Relaxed structures from a DFT study of these cases:
- RuO4 adsorbed on a full inhibitor layer of acetylacetone (enol) (bound by Hacac → C5H7O2* + ½ H2; 3.4 per nm²) on bare TiN(100)
- the reaction RuO4 → RuO3* + O* at a full inhibitor layer of acetylacetone (enol) (bound by Hacac → C5H7O2* + ½ H2; 3.4 per nm²) on bare TiN(100)
- the reaction RuO4 → RuO4* (between the inhibitors) at a full inhibitor layer of acetylacetone (enol) (bound by Hacac → C5H7O2* + ½ H2; 3.4 per nm²) on bare TiN(100)
- the reaction [C5H7O2]* + RuO4 → [C5H7O2]O2RuO2* at a full inhibitor layer of acetylacetone (enol) (bound by Hacac → C5H7O2* + ½ H2; 3.4 per nm²) on bare TiN(100)
- the reaction RuO4 → RuO3* + O* at a full inhibitor layer of acetylacetone (enol) (bound by Hacac → C5H7O2* + ½ H2; 3.4 per nm²), less one molecule per cell, on bare TiN(100)

They can include metastable forms and reference structures, such as a clean host or a free molecule. Learned potentials proposed many of the starting structures, and made any amorphous part.

A slab (C30H42N80O16RuTi80), relaxed in r2SCAN+rVV10 with the first 80 atoms held:
249
Lattice="13.3585 0 0 0 13.3585 0 0 0 27.5" pbc="T T F"
N 0 0 6
N 6.679 0 6
Ti 4.676 0.668 6
Ti 11.355 0.668 6
N 2.672 1.336 6
N 9.351 1.336 6
Ti 0.668 2.004 6
Ti 7.347 2.004 6
N 5.343 2.672 6
N 12.023 2.672 6
Ti 3.34 3.34 6
Ti 10.019 3.34 6
N 1.336 4.008 6
N 8.015 4.008 6
Ti 6.011 4.676 6
Ti 12.691 4.676 6
N 4.008 5.343 6
N 10.687 5.343 6
Ti 2.004 6.011 6
Ti 8.683 6.011 6
N 0 6.679 6
N 6.679 6.679 6
Ti 4.676 7.347 6
Ti 11.355 7.347 6
N 2.672 8.015 6
N 9.351 8.015 6
Ti 0.668 8.683 6
Ti 7.347 8.683 6
N 5.343 9.351 6
N 12.023 9.351 6
Ti 3.34 10.019 6
Ti 10.019 10.019 6
N 1.336 10.687 6
N 8.015 10.687 6
Ti 6.011 11.355 6
Ti 12.691 11.355 6
N 4.008 12.023 6
N 10.687 12.023 6
Ti 2.004 12.691 6
Ti 8.683 12.691 6
Ti 0 0 8.112
Ti 6.679 0 8.112
N 4.676 0.668 8.112
N 11.355 0.668 8.112
Ti 2.672 1.336 8.112
Ti 9.351 1.336 8.112
N 0.668 2.004 8.112
N 7.347 2.004 8.112
Ti 5.343 2.672 8.112
Ti 12.023 2.672 8.112
N 3.34 3.34 8.112
N 10.019 3.34 8.112
Ti 1.336 4.008 8.112
Ti 8.015 4.008 8.112
N 6.011 4.676 8.112
N 12.691 4.676 8.112
Ti 4.008 5.343 8.112
Ti 10.687 5.343 8.112
N 2.004 6.011 8.112
N 8.683 6.011 8.112
Ti 0 6.679 8.112
Ti 6.679 6.679 8.112
N 4.676 7.347 8.112
N 11.355 7.347 8.112
Ti 2.672 8.015 8.112
Ti 9.351 8.015 8.112
N 0.668 8.683 8.112
N 7.347 8.683 8.112
Ti 5.343 9.351 8.112
Ti 12.023 9.351 8.112
N 3.34 10.019 8.112
N 10.019 10.019 8.112
Ti 1.336 10.687 8.112
Ti 8.015 10.687 8.112
N 6.011 11.355 8.112
N 12.691 11.355 8.112
Ti 4.008 12.023 8.112
Ti 10.687 12.023 8.112
N 2.004 12.691 8.112
N 8.683 12.691 8.112
N 6.685 0.003 10.235
Ti 4.652 0.645 10.203
N 2.663 1.332 10.247
Ti 0.65 1.99 10.249
Ti 7.38 2.019 10.23
N 5.341 2.671 10.227
Ti 3.299 3.339 10.219
Ti 12.715 4.645 10.235
Ti 6.043 4.684 10.215
N 4.007 5.342 10.232
N 10.688 5.334 10.249
Ti 1.977 6.021 10.217
Ti 8.66 6.005 10.235
Ti 11.352 7.342 10.223
Ti 4.672 7.354 10.222
Ti 0.691 8.676 10.212
Ti 7.376 8.669 10.219
N 5.343 9.352 10.235
N 12.021 9.359 10.242
Ti 3.314 10.041 10.217
Ti 9.99 10.031 10.221
Ti 6.022 11.347 10.229
Ti 12.696 11.389 10.228
Ti 1.988 12.689 10.236
Ti 8.712 12.685 10.224
N 13.355 0.003 10.254
Ti 11.367 0.686 10.265
N 9.36 1.335 10.271
N 12.025 2.671 10.263
Ti 10.024 3.322 10.25
N 1.333 4.004 10.285
N 8.025 4.007 10.282
N 6.674 6.684 10.252
N 13.349 6.676 10.257
N 2.677 8.017 10.254
N 9.357 8.01 10.258
N 1.326 10.688 10.263
N 8.012 10.688 10.262
N 4.006 12.018 10.262
N 10.694 12.027 10.268
Ti 5.345 2.667 12.194
Ti 10.684 5.336 12.225
Ti 4.018 5.352 12.204
Ti 12.015 9.346 12.209
Ti 5.34 9.354 12.213
Ti 6.684 13.35 12.211
N 4.718 0.665 12.262
N 11.354 0.666 12.278
N 0.7 2.003 12.298
N 7.324 1.999 12.348
N 3.348 3.35 12.315
N 5.978 4.675 12.315
N 12.683 4.679 12.319
N 2.017 6.011 12.296
N 8.69 5.998 12.319
N 11.351 7.347 12.31
N 4.67 7.351 12.307
N 0.653 8.689 12.271
N 7.336 8.691 12.283
N 3.354 10.017 12.288
N 10.03 10.011 12.299
N 12.682 11.339 12.315
N 6.012 11.356 12.328
N 1.996 12.677 12.28
N 8.662 12.691 12.292
Ti 2.669 1.338 12.353
Ti 9.338 1.362 12.425
N 10.031 3.356 12.358
Ti 0.002 6.702 12.4
Ti 6.682 6.69 12.393
Ti 2.678 8.008 12.407
Ti 9.355 8.013 12.413
Ti 1.338 10.67 12.431
Ti 8.007 10.674 12.434
Ti 4.015 12.016 12.421
Ti 10.66 12.017 12.427
Ti 7.966 4.025 12.46
Ti 1.352 4.056 12.466
Ti 12.073 2.665 12.659
Ti 13.35 13.325 12.657
O 3.031 1.105 14.222
O 6.61 6.779 14.339
O 13.315 6.769 14.306
O 2.682 8.001 14.349
O 13.239 0.086 14.402
O 9.426 1.298 14.36
O 12.376 2.478 14.394
O 9.338 8.005 14.35
O 1.366 10.583 14.355
O 8.024 10.609 14.393
O 4.066 11.916 14.398
O 10.623 12.052 14.356
O 7.655 4.093 14.478
O 1.365 4.244 14.531
H 5.142 3.065 14.724
H 3.417 3.439 14.889
C 3.901 1.381 15.097
C 4.223 2.825 15.278
C 9.97 1.364 15.509
C 6.229 6.511 15.519
C 12.939 6.478 15.49
C 4.459 12.376 15.522
C 7.026 4.133 15.584
C 2.508 8.149 15.598
C 9.129 8.092 15.599
C 8.212 10.44 15.638
C 1.608 10.489 15.603
C 10.827 12.363 15.57
H 9.348 3.385 15.685
C 0.931 4.408 15.715
H 11.604 8.137 15.674
C 4.545 0.378 15.831
Ru 13.242 1.445 15.806
H 4.965 8.207 15.782
H 12.185 10.756 15.844
H 7.27 2.016 15.902
H 10.123 6.222 15.945
H 11.049 3.116 15.979
H 3.396 6.237 15.968
H 7.267 12.321 16.042
C 10.519 0.241 16.146
C 6.327 5.241 16.092
C 13.23 5.275 16.108
H 5.504 10.619 16.131
O 1.538 1.165 16.219
C 10.053 2.713 16.156
C 2.076 9.322 16.212
C 8.681 9.256 16.231
H 0.423 12.143 16.199
H 2.093 12.469 16.187
H 4.421 3.08 16.314
C 12.364 7.625 16.265
C 5.746 7.673 16.326
C 9.369 6.854 16.416
H 13.172 8.343 16.43
H 6.581 8.368 16.438
C 11.432 11.29 16.424
C 1.374 11.684 16.443
C 7.078 2.919 16.482
H 8.447 6.271 16.465
C 2.764 6.967 16.474
C 7.899 11.594 16.549
C 4.811 11.349 16.55
H 5.064 0.66 16.738
H 2.152 2.904 16.687
H 1.804 6.501 16.695
H 10.66 10.562 16.687
H 3.902 10.801 16.802
H 8.819 12.106 16.832
C 1.722 3.878 16.886
H 6.161 2.81 17.054
H 2.527 4.584 17.103
H 5.917 5.127 17.089
H 12.921 5.184 17.141
H 10.822 0.375 17.173
H 9.926 2.657 17.236
H 7.882 3.037 17.207
H 11.958 7.324 17.228
O 12.473 1.796 17.291
H 5.389 7.385 17.311
H 8.666 9.235 17.315
H 2.098 9.325 17.295
H 11.872 11.689 17.336
H 9.663 7.092 17.437
H 3.206 7.257 17.426
H 7.423 11.253 17.468
H 1.441 11.469 17.509
H 5.223 11.791 17.453
H 1.088 3.803 17.768

A slab (C30H42N80O16RuTi80, net moment 2 μB), relaxed in r2SCAN+rVV10 with the first 80 atoms held:
249
Lattice="13.3585 0 0 0 13.3585 0 0 0 27.5" pbc="T T F"
N 0 0 6
N 6.679 0 6
Ti 4.676 0.668 6
Ti 11.355 0.668 6
N 2.672 1.336 6
N 9.351 1.336 6
Ti 0.668 2.004 6
Ti 7.347 2.004 6
N 5.343 2.672 6
N 12.023 2.672 6
Ti 3.34 3.34 6
Ti 10.019 3.34 6
N 1.336 4.008 6
N 8.015 4.008 6
Ti 6.011 4.676 6
Ti 12.691 4.676 6
N 4.008 5.343 6
N 10.687 5.343 6
Ti 2.004 6.011 6
Ti 8.683 6.011 6
N 0 6.679 6
N 6.679 6.679 6
Ti 4.676 7.347 6
Ti 11.355 7.347 6
N 2.672 8.015 6
N 9.351 8.015 6
Ti 0.668 8.683 6
Ti 7.347 8.683 6
N 5.343 9.351 6
N 12.023 9.351 6
Ti 3.34 10.019 6
Ti 10.019 10.019 6
N 1.336 10.687 6
N 8.015 10.687 6
Ti 6.011 11.355 6
Ti 12.691 11.355 6
N 4.008 12.023 6
N 10.687 12.023 6
Ti 2.004 12.691 6
Ti 8.683 12.691 6
Ti 0 0 8.112
Ti 6.679 0 8.112
N 4.676 0.668 8.112
N 11.355 0.668 8.112
Ti 2.672 1.336 8.112
Ti 9.351 1.336 8.112
N 0.668 2.004 8.112
N 7.347 2.004 8.112
Ti 5.343 2.672 8.112
Ti 12.023 2.672 8.112
N 3.34 3.34 8.112
N 10.019 3.34 8.112
Ti 1.336 4.008 8.112
Ti 8.015 4.008 8.112
N 6.011 4.676 8.112
N 12.691 4.676 8.112
Ti 4.008 5.343 8.112
Ti 10.687 5.343 8.112
N 2.004 6.011 8.112
N 8.683 6.011 8.112
Ti 0 6.679 8.112
Ti 6.679 6.679 8.112
N 4.676 7.347 8.112
N 11.355 7.347 8.112
Ti 2.672 8.015 8.112
Ti 9.351 8.015 8.112
N 0.668 8.683 8.112
N 7.347 8.683 8.112
Ti 5.343 9.351 8.112
Ti 12.023 9.351 8.112
N 3.34 10.019 8.112
N 10.019 10.019 8.112
Ti 1.336 10.687 8.112
Ti 8.015 10.687 8.112
N 6.011 11.355 8.112
N 12.691 11.355 8.112
Ti 4.008 12.023 8.112
Ti 10.687 12.023 8.112
N 2.004 12.691 8.112
N 8.683 12.691 8.112
N 6.686 0.004 10.235
N 13.355 0.006 10.236
Ti 4.654 0.647 10.205
N 2.665 1.331 10.245
Ti 0.651 1.992 10.244
Ti 7.376 2.02 10.235
N 5.339 2.672 10.228
Ti 3.295 3.34 10.21
Ti 10.016 3.323 10.249
Ti 6.045 4.682 10.218
Ti 12.725 4.652 10.232
N 4.006 5.343 10.23
Ti 1.972 6.015 10.215
Ti 8.661 6.009 10.238
Ti 11.357 7.34 10.231
Ti 4.669 7.355 10.222
Ti 0.686 8.665 10.223
Ti 7.38 8.67 10.218
N 5.343 9.353 10.233
N 12.024 9.358 10.249
Ti 3.311 10.041 10.214
Ti 9.996 10.028 10.225
Ti 6.023 11.348 10.226
Ti 12.699 11.392 10.237
Ti 1.984 12.691 10.231
Ti 8.714 12.689 10.225
Ti 11.37 0.682 10.264
N 9.36 1.337 10.275
N 12.021 2.674 10.253
N 1.334 4.001 10.27
N 8.023 4.009 10.286
N 10.688 5.334 10.253
N 6.674 6.686 10.25
N 13.35 6.674 10.268
N 2.675 8.015 10.256
N 9.361 8.01 10.266
N 1.324 10.686 10.264
N 8.015 10.69 10.258
N 4.006 12.018 10.259
N 10.696 12.027 10.271
Ti 5.346 2.668 12.198
Ti 10.673 5.349 12.23
Ti 4.015 5.357 12.198
Ti 12.02 9.334 12.219
Ti 5.345 9.354 12.21
Ti 6.678 13.352 12.213
N 4.711 0.663 12.274
N 11.355 0.67 12.275
Ti 2.682 1.324 12.344
N 0.697 2.017 12.287
N 3.345 3.345 12.296
N 5.975 4.678 12.317
N 12.69 4.675 12.294
N 2.024 5.998 12.288
N 8.689 6.004 12.33
N 11.361 7.34 12.332
N 4.667 7.351 12.308
N 0.65 8.675 12.288
N 7.338 8.697 12.28
N 3.353 10.016 12.277
N 10.035 10.015 12.301
N 12.684 11.344 12.323
N 6.012 11.358 12.323
N 1.999 12.679 12.272
N 8.666 12.694 12.289
Ti 9.332 1.354 12.436
N 7.323 2 12.359
N 10.018 3.358 12.357
Ti 6.684 6.692 12.385
Ti 2.68 8.024 12.408
Ti 9.346 8.023 12.43
Ti 1.331 10.691 12.424
Ti 8.01 10.685 12.423
Ti 4.017 12.01 12.411
Ti 10.68 12.018 12.436
Ti 7.959 4.026 12.469
Ti 0.016 6.666 12.5
Ti 12.04 2.692 12.616
Ti 1.371 3.999 12.6
Ti 0.004 0.013 12.715
O 2.992 1.072 14.254
O 0.055 6.534 14.338
O 6.609 6.817 14.326
O 2.654 8.074 14.337
O 1.37 10.63 14.347
O 13.344 0.238 14.397
O 9.44 1.236 14.372
O 12.229 2.618 14.358
O 9.31 8.049 14.376
O 8.024 10.657 14.368
O 4.061 11.86 14.394
O 10.674 12.059 14.369
O 1.408 3.976 14.463
O 7.609 4.113 14.522
H 5.307 2.89 14.617
H 3.6 3.412 14.762
C 3.935 1.328 15.055
C 4.361 2.753 15.165
C 10.041 1.362 15.49
C 12.991 6.137 15.523
C 6.164 6.568 15.486
C 4.476 12.322 15.507
C 6.978 4.202 15.624
C 2.426 8.179 15.582
C 9.07 8.162 15.618
C 1.572 10.526 15.599
C 8.211 10.529 15.618
C 10.96 12.395 15.563
H 9.212 3.289 15.66
C 0.892 3.902 15.723
H 11.596 7.756 15.693
H 4.914 8.284 15.656
C 4.578 0.328 15.796
Ru 13.34 1.904 15.823
H 12.259 10.734 15.848
H 3.391 6.318 15.934
H 10.926 3.219 15.957
H 9.86 6.194 15.964
H 7.226 12.393 15.981
C 10.708 0.296 16.115
H 7.26 2.109 16.099
C 9.985 2.706 16.135
C 13.253 4.935 16.093
C 6.238 5.309 16.078
H 5.589 10.61 16.119
H 0.522 12.307 16.07
H 4.582 3.032 16.187
C 1.981 9.339 16.213
C 8.644 9.347 16.234
C 12.354 7.253 16.296
C 5.651 7.744 16.254
H 2.211 12.418 16.296
O 1.438 1.18 16.372
C 2.654 6.964 16.408
H 6.489 8.427 16.413
C 11.528 11.306 16.421
C 1.369 11.735 16.433
H 1.712 6.415 16.459
C 9.248 6.939 16.473
H 13.127 7.998 16.511
C 4.851 11.299 16.531
C 7.938 11.731 16.474
C 7.063 3.053 16.608
H 8.858 12.302 16.612
H 5.144 0.624 16.671
H 8.273 6.489 16.67
H 10.72 10.614 16.68
H 2.508 2.893 16.792
H 2.605 4.66 16.822
H 3.962 10.703 16.753
C 1.933 3.807 16.851
H 11.062 0.471 17.122
H 12.842 4.789 17.084
H 5.804 5.214 17.066
H 9.867 2.637 17.216
H 6.158 2.978 17.206
H 11.925 6.911 17.235
H 5.224 7.472 17.216
O 12.526 2.419 17.256
H 7.877 3.24 17.306
H 1.966 9.324 17.295
H 8.621 9.338 17.318
H 11.978 11.688 17.334
H 2.951 7.201 17.429
H 9.689 7.189 17.437
H 5.225 11.746 17.449
H 7.573 11.449 17.461
H 1.279 11.5 17.492
H 1.407 3.801 17.805

A slab (C30H42N80O16RuTi80), relaxed in r2SCAN+rVV10 with the first 80 atoms held:
249
Lattice="13.3585 0 0 0 13.3585 0 0 0 27.5" pbc="T T F"
N 0 0 6
N 6.679 0 6
Ti 4.676 0.668 6
Ti 11.355 0.668 6
N 2.672 1.336 6
N 9.351 1.336 6
Ti 0.668 2.004 6
Ti 7.347 2.004 6
N 5.343 2.672 6
N 12.023 2.672 6
Ti 3.34 3.34 6
Ti 10.019 3.34 6
N 1.336 4.008 6
N 8.015 4.008 6
Ti 6.011 4.676 6
Ti 12.691 4.676 6
N 4.008 5.343 6
N 10.687 5.343 6
Ti 2.004 6.011 6
Ti 8.683 6.011 6
N 0 6.679 6
N 6.679 6.679 6
Ti 4.676 7.347 6
Ti 11.355 7.347 6
N 2.672 8.015 6
N 9.351 8.015 6
Ti 0.668 8.683 6
Ti 7.347 8.683 6
N 5.343 9.351 6
N 12.023 9.351 6
Ti 3.34 10.019 6
Ti 10.019 10.019 6
N 1.336 10.687 6
N 8.015 10.687 6
Ti 6.011 11.355 6
Ti 12.691 11.355 6
N 4.008 12.023 6
N 10.687 12.023 6
Ti 2.004 12.691 6
Ti 8.683 12.691 6
Ti 0 0 8.112
Ti 6.679 0 8.112
N 4.676 0.668 8.112
N 11.355 0.668 8.112
Ti 2.672 1.336 8.112
Ti 9.351 1.336 8.112
N 0.668 2.004 8.112
N 7.347 2.004 8.112
Ti 5.343 2.672 8.112
Ti 12.023 2.672 8.112
N 3.34 3.34 8.112
N 10.019 3.34 8.112
Ti 1.336 4.008 8.112
Ti 8.015 4.008 8.112
N 6.011 4.676 8.112
N 12.691 4.676 8.112
Ti 4.008 5.343 8.112
Ti 10.687 5.343 8.112
N 2.004 6.011 8.112
N 8.683 6.011 8.112
Ti 0 6.679 8.112
Ti 6.679 6.679 8.112
N 4.676 7.347 8.112
N 11.355 7.347 8.112
Ti 2.672 8.015 8.112
Ti 9.351 8.015 8.112
N 0.668 8.683 8.112
N 7.347 8.683 8.112
Ti 5.343 9.351 8.112
Ti 12.023 9.351 8.112
N 3.34 10.019 8.112
N 10.019 10.019 8.112
Ti 1.336 10.687 8.112
Ti 8.015 10.687 8.112
N 6.011 11.355 8.112
N 12.691 11.355 8.112
Ti 4.008 12.023 8.112
Ti 10.687 12.023 8.112
N 2.004 12.691 8.112
N 8.683 12.691 8.112
N 6.686 0.006 10.241
Ti 4.647 0.654 10.213
Ti 7.377 2.014 10.231
N 5.337 2.676 10.236
N 12.025 2.666 10.225
Ti 3.295 3.344 10.238
Ti 10.03 3.313 10.241
Ti 12.716 4.635 10.232
Ti 6.031 4.691 10.224
N 4.003 5.343 10.245
N 10.686 5.333 10.241
Ti 1.989 6.042 10.214
Ti 8.653 6.008 10.228
N 13.343 6.67 10.24
Ti 11.343 7.345 10.212
Ti 4.659 7.354 10.224
Ti 0.698 8.658 10.189
Ti 7.378 8.667 10.22
N 5.354 9.355 10.229
N 12.022 9.362 10.239
Ti 3.336 10.021 10.202
Ti 9.992 10.034 10.22
Ti 6.025 11.361 10.228
Ti 12.692 11.4 10.243
Ti 1.987 12.703 10.25
Ti 8.722 12.686 10.236
N 0 -0.001 10.25
Ti 11.382 0.682 10.296
N 2.661 1.339 10.265
N 9.365 1.331 10.282
Ti 0.643 1.978 10.272
N 1.331 4.005 10.285
N 8.019 4.007 10.271
N 6.669 6.686 10.26
N 2.679 8.018 10.26
N 9.354 8.012 10.255
N 1.332 10.686 10.255
N 8.014 10.691 10.264
N 4.006 12.022 10.262
N 10.699 12.029 10.279
Ti 5.341 2.676 12.204
Ti 10.683 5.347 12.213
Ti 3.996 5.381 12.239
N 0.641 8.661 12.197
Ti 12.004 9.34 12.202
Ti 5.347 9.362 12.203
N 3.393 10.009 12.225
Ti 6.681 13.352 12.22
N 11.377 0.641 12.317
N 4.701 0.667 12.305
N 0.703 2.005 12.326
N 7.326 2 12.35
N 10.009 3.363 12.31
N 5.976 4.679 12.323
N 12.674 4.704 12.293
N 1.999 6.046 12.257
N 8.688 6.002 12.309
N 11.347 7.345 12.3
N 4.656 7.38 12.297
N 7.337 8.686 12.287
N 10.036 10.009 12.293
Ti 1.369 10.62 12.284
N 6.012 11.362 12.337
N 1.989 12.654 12.315
N 8.668 12.697 12.313
Ti 2.664 1.348 12.395
Ti 9.331 1.351 12.448
N 3.344 3.359 12.352
Ti 7.995 4.016 12.433
Ti 6.691 6.675 12.406
Ti 13.356 6.711 12.373
Ti 9.354 8.012 12.409
Ti 8.014 10.677 12.434
N 12.712 11.308 12.366
Ti 4.02 12.034 12.407
Ti 1.34 4.054 12.451
Ti 10.683 12.014 12.466
Ti 2.685 8.009 12.675
Ti 12.044 2.683 12.753
Ti 0.03 13.3 12.808
O 2.003 9.355 14.129
O 2.872 1.153 14.319
O 13.33 6.979 14.309
O 9.355 8.009 14.341
O 9.457 1.364 14.372
O 12.136 2.734 14.389
O 7.793 4.085 14.404
O 1.191 4.345 14.406
O 6.608 6.735 14.379
O 8.016 10.582 14.383
O 3.941 11.907 14.406
O 10.627 11.995 14.394
O 3.112 6.972 14.454
O 0.093 13.288 14.548
H 4.814 3.223 15.023
C 3.757 1.377 15.209
H 3.085 3.382 15.246
H 6.823 1.882 15.384
C 1.798 9.323 15.389
H 0.051 10.49 15.402
C 7.095 3.999 15.466
C 0.568 4.346 15.517
C 12.929 6.637 15.472
C 4.27 12.348 15.549
C 9.906 1.313 15.562
C 3.953 2.814 15.564
C 6.306 6.385 15.56
C 9.121 8.072 15.589
C 8.093 10.37 15.634
H 1.542 11.375 15.567
C 10.582 12.259 15.639
C 2.84 7.145 15.687
H 11.57 8.25 15.711
H 9.697 3.437 15.816
C 4.446 0.354 15.851
H 1.083 2.337 15.925
H 10.208 6.259 15.944
C 1.029 10.472 15.891
C 13.097 5.373 16.007
H 5.02 8.032 16.005
H 6.851 12.064 16
C 7.006 2.656 16.133
C 6.437 5.08 16.062
H 11.152 10.245 16.083
C 10.212 0.115 16.207
H 3.864 5.345 16.219
C 2.248 8.297 16.203
C 8.607 9.205 16.224
C 10.151 2.586 16.317
H 11.232 2.731 16.319
C 12.326 7.728 16.299
H 4.936 10.44 16.268
H 8.51 6.185 16.36
C 9.391 6.829 16.386
Ru 0.409 0.2 16.47
C 0.872 3.257 16.474
C 5.836 7.476 16.47
H 13.099 8.451 16.549
C 7.572 11.45 16.537
H 7.947 2.409 16.613
H 4.149 2.96 16.626
C 3.129 6.027 16.634
H 6.657 8.183 16.591
C 11.079 11.204 16.584
C 4.413 11.326 16.633
H 4.947 0.595 16.779
H 2.198 5.488 16.805
H 8.387 12.113 16.836
H 6.228 2.632 16.888
H 3.403 11.033 16.923
H 12.07 11.519 16.936
O 1.947 13.052 16.944
H 6.019 4.901 17.044
H 12.693 5.207 16.997
H 0.907 10.492 16.972
H 1.758 3.499 17.068
H 0.046 3.083 17.158
H 11.889 7.358 17.222
H 10.408 0.192 17.267
H 2.051 8.351 17.265
H 8.556 9.165 17.305
O 12.556 0.926 17.378
H 9.826 2.503 17.357
H 5.534 7.112 17.448
H 9.608 7.051 17.431
H 7.122 11.035 17.437
H 10.435 11.116 17.46
H 4.902 11.729 17.517
H 3.458 6.406 17.6
